Relaxed structures: Pnma ThS2(001) on Pbcn AlTaO4(010)

2 cells of ThS2(001) on 3 of AlTaO4(010), with [010] along [100]; the film is strained by +4.1% and −2.0% in the plane and −0.7% along its normal. The learned potential PET-MAD placed the film on the substrate, for up to three pairs of terminations. DFT then relaxed up to 6 Å on each side of the interface, with the rest of the substrate held and the rest of the film rigid, and the same atoms of each slab alone.

The interface (24 Al, 96 O, 48 S, 24 Ta and 24 Th atoms), relaxed in r2SCAN+rVV10:
216
Lattice="4.4625 0 0 0 14.2463 0 0 0 61.44" pbc="T T F"
O 3.284 2.503 6.965
O 1.181 4.622 6.964
O 3.284 7.251 6.965
O 1.181 9.371 6.964
O 3.284 12 6.965
O 1.181 14.12 6.964
Al 0 1.188 7.326
Al 0 5.936 7.326
Al 0 10.685 7.326
Ta 2.231 3.562 8.147
Ta 2.231 8.311 8.147
Ta 2.231 13.06 8.147
O 3.498 0.291 8.507
O 0.965 2.085 8.506
O 3.498 5.04 8.507
O 0.965 6.834 8.506
O 3.498 9.789 8.507
O 0.965 11.583 8.506
O 3.224 2.721 9.885
O 1.238 4.404 9.885
O 3.224 7.47 9.885
O 1.238 9.152 9.885
O 3.224 12.219 9.885
O 1.238 13.901 9.885
Ta 4.462 1.187 10.186
Ta 4.462 5.936 10.186
Ta 4.462 10.685 10.186
Al 2.231 3.561 11.252
Al 2.231 8.31 11.252
Al 2.231 13.059 11.252
O 3.275 0.355 11.393
O 1.19 2.018 11.391
O 3.275 5.104 11.393
O 1.19 6.766 11.391
O 3.275 9.853 11.393
O 1.19 11.515 11.391
O 3.27 2.737 12.67
O 1.193 4.386 12.67
O 3.27 7.486 12.67
O 1.193 9.135 12.67
O 3.27 12.235 12.67
O 1.193 13.883 12.67
Al 2.231 1.187 12.758
Al 2.231 5.936 12.758
Al 2.231 10.685 12.758
Ta 0 3.562 13.921
Ta 0 8.31 13.921
Ta 0 13.059 13.921
O 3.242 0.387 14.135
O 1.221 1.987 14.135
O 3.242 5.136 14.135
O 1.221 6.736 14.135
O 3.242 9.885 14.135
O 1.221 11.485 14.135
O 3.452 2.762 15.549
O 1.01 4.362 15.549
O 3.452 7.51 15.549
O 1.01 9.11 15.549
O 3.452 12.259 15.549
O 1.01 13.859 15.549
Ta 2.231 1.187 15.763
Ta 2.231 5.936 15.763
Ta 2.231 10.685 15.763
Al 0 3.562 16.926
Al 0 8.31 16.926
Al 0 13.059 16.926
O 3.424 0.363 17.014
O 1.039 2.011 17.014
O 3.424 5.112 17.014
O 1.039 6.76 17.014
O 3.424 9.861 17.014
O 1.039 11.509 17.014
O 3.424 2.737 18.3
O 1.039 4.386 18.3
O 3.424 7.486 18.3
O 1.039 9.135 18.3
O 3.424 12.235 18.3
O 1.039 13.883 18.3
Al 0 1.187 18.387
Al 0 5.936 18.387
Al 0 10.685 18.387
Ta 2.231 3.562 19.551
Ta 2.231 8.31 19.551
Ta 2.231 13.059 19.551
O 3.452 0.387 19.765
O 1.01 1.987 19.765
O 3.452 5.136 19.765
O 1.01 6.736 19.765
O 3.452 9.885 19.765
O 1.01 11.485 19.765
O 3.242 2.762 21.178
O 1.221 4.362 21.178
O 3.242 7.51 21.178
O 1.221 9.11 21.178
O 3.242 12.259 21.178
O 1.221 13.859 21.178
Ta 0 1.187 21.392
Ta 0 5.936 21.392
Ta 0 10.685 21.392
O 3.27 0.363 22.643
O 1.193 2.011 22.643
Al 2.231 3.562 22.556
O 3.27 5.112 22.643
O 1.193 6.76 22.643
Al 2.231 8.31 22.556
O 3.27 9.861 22.643
O 1.193 11.509 22.643
Al 2.231 13.059 22.556
O 3.261 7.457 23.908
O 1.205 9.145 23.893
O 3.299 12.252 23.914
O 1.197 13.898 23.93
O 3.261 2.748 23.967
O 1.154 4.368 23.96
Al 2.212 5.91 24.027
Al 2.243 10.712 24.019
Al 2.236 1.184 24.071
Ta 0.002 8.323 25.082
Ta 4.457 3.525 25.232
Ta 0.018 13.061 25.172
O 3.284 9.858 25.331
O 1.2 6.75 25.365
O 1.274 11.518 25.375
O 3.21 0.365 25.451
O 1.218 2.014 25.454
O 3.157 5.114 25.453
O 1.057 9.129 26.71
O 3.539 7.428 26.806
O 3.587 12.138 26.761
O 3.479 2.698 26.927
O 0.833 4.508 26.88
O 0.879 13.956 26.889
Ta 2.179 5.98 27.026
Ta 2.336 10.629 27.058
Ta 2.208 1.16 27.183
Al 0.096 8.35 27.963
O 1.387 11.736 28.149
Al 4.44 12.916 28.116
Al 4.431 3.617 28.218
O 3.421 9.652 28.248
O 1.129 2.168 28.282
O 3.061 4.993 28.318
O 3.135 0.016 28.496
O 1.228 7.047 28.482
S 4.385 12.062 30.306
S 0.264 4.511 30.354
Th 2.362 6.314 30.685
S 2.231 9.17 30.921
Th 2.307 13.7 30.87
S 2.448 2.17 31.055
S 0.111 7.186 32.182
S 0.078 0.144 32.391
Th 4.433 9.96 32.531
Th 0.24 2.856 32.662
S 2.381 4.88 33.141
S 2.254 11.906 33.083
S 2.354 8.36 34.485
S 2.293 1.221 34.56
Th 0.086 6.423 34.958
Th 0.097 13.529 35.033
S 0.089 3.598 35.325
S 0.089 10.721 35.325
S 2.321 5.625 36.555
S 2.321 12.748 36.555
Th 2.32 2.82 36.893
Th 2.32 9.943 36.893
S 0.09 0.879 37.363
S 0.09 8.002 37.363
S 0.088 4.442 38.801
S 0.088 11.566 38.801
Th 2.32 6.385 39.267
Th 2.32 13.508 39.267
S 2.32 2.063 39.607
S 2.32 9.187 39.607
S 0.088 0.036 40.838
S 0.088 7.159 40.838
Th 0.088 2.836 41.183
Th 0.088 9.96 41.183
S 2.319 4.78 41.649
S 2.319 11.903 41.649
S 2.32 1.218 43.08
S 2.32 8.341 43.08
Th 0.09 6.396 43.547
Th 0.09 13.519 43.547
S 0.089 3.598 43.892
S 0.089 10.721 43.892
S 2.321 5.625 45.122
S 2.321 12.748 45.122
Th 2.32 2.82 45.46
Th 2.32 9.943 45.46
S 0.09 0.879 45.93
S 0.09 8.002 45.93
S 0.088 4.442 47.367
S 0.088 11.566 47.367
Th 2.32 6.385 47.834
Th 2.32 13.508 47.834
S 2.32 2.063 48.174
S 2.32 9.187 48.174
S 0.088 0.036 49.405
S 0.088 7.159 49.405
Th 0.089 2.883 49.669
Th 0.089 10.006 49.669
S 2.32 4.773 50.172
S 2.32 11.896 50.172
S 2.314 1.181 51.55
S 2.314 8.304 51.55
S 0.083 3.723 52.31
Th 0.079 6.472 52.277
S 0.083 10.846 52.31
Th 0.079 13.595 52.277
Th 2.31 2.82 53.703
Th 2.31 9.944 53.703
S 2.315 5.643 53.89
S 2.315 12.766 53.89
S 0.08 1.33 54.549
S 0.08 8.453 54.549

The strained slab of Pnma ThS2(001) alone (48 S and 24 Th atoms), relaxed in r2SCAN+rVV10:
72
Lattice="4.4625 0 0 0 14.2463 0 0 0 38.4" pbc="T T F"
S 0.078 4.824 7.043
S 0.078 11.947 7.042
S 2.309 2.018 7.702
S 2.309 9.141 7.701
Th 2.31 6.337 7.822
Th 2.31 13.46 7.821
S 0.079 0.116 9.226
S 0.078 7.24 9.226
Th 0.079 2.876 9.298
Th 0.078 9.999 9.298
S 2.309 4.716 9.991
S 2.309 11.839 9.991
S 2.311 1.173 11.389
S 2.311 8.296 11.389
Th 0.081 6.405 11.891
Th 0.081 13.528 11.891
S 0.079 3.561 12.161
S 0.079 10.684 12.161
S 2.312 5.587 13.39
S 2.312 12.71 13.39
Th 2.311 2.783 13.729
Th 2.311 9.906 13.729
S 0.08 0.841 14.199
S 0.08 7.965 14.199
S 0.079 4.405 15.636
S 0.079 11.528 15.636
Th 2.31 6.347 16.103
Th 2.31 13.471 16.103
S 2.311 2.026 16.442
S 2.311 9.149 16.442
S 0.079 -0.001 17.674
S 0.079 7.122 17.674
Th 0.079 2.799 18.018
Th 0.079 9.922 18.018
S 2.31 4.743 18.484
S 2.31 11.866 18.484
S 2.311 1.181 19.916
S 2.311 8.304 19.916
Th 0.08 6.358 20.383
Th 0.08 13.481 20.383
S 0.079 3.561 20.727
S 0.079 10.684 20.727
S 2.312 5.587 21.957
S 2.312 12.71 21.957
Th 2.311 2.783 22.295
Th 2.311 9.906 22.295
S 0.08 0.841 22.765
S 0.08 7.965 22.765
S 0.079 4.405 24.203
S 0.079 11.528 24.203
Th 2.31 6.347 24.669
Th 2.31 13.471 24.669
S 2.311 2.026 25.009
S 2.311 9.149 25.009
S 0.079 -0.001 26.24
S 0.079 7.122 26.24
Th 0.08 2.845 26.504
Th 0.08 9.969 26.504
S 2.31 4.735 27.007
S 2.31 11.858 27.007
S 2.305 1.143 28.385
S 2.305 8.267 28.385
S 0.074 3.685 29.146
Th 0.07 6.434 29.112
S 0.074 10.809 29.146
Th 0.07 13.558 29.112
Th 2.301 2.783 30.538
Th 2.301 9.906 30.538
S 2.306 5.605 30.725
S 2.306 12.729 30.725
S 0.071 1.292 31.384
S 0.071 8.416 31.384
